Relaxed structures from a DFT study of gaseous CO2; name: carbon dioxide

They can include metastable forms and fragments. An ion may have rearranged or come apart. Learned potentials proposed many of the starting structures.

The cation of CO2 (1 C and 2 O atoms, charge +1, doublet), relaxed in ωB97X-D3(BJ):
3
pbc="F F F"
C 0 0 0
O 0.961 0.217 -0.633
O -0.961 -0.217 0.633

The anion of CO2 (1 C and 2 O atoms, charge -1, doublet), relaxed in ωB97X-D3(BJ):
3
pbc="F F F"
C -0.04 -0.278 0.098
O -1.114 0.302 -0.049
O 1.154 -0.024 -0.049
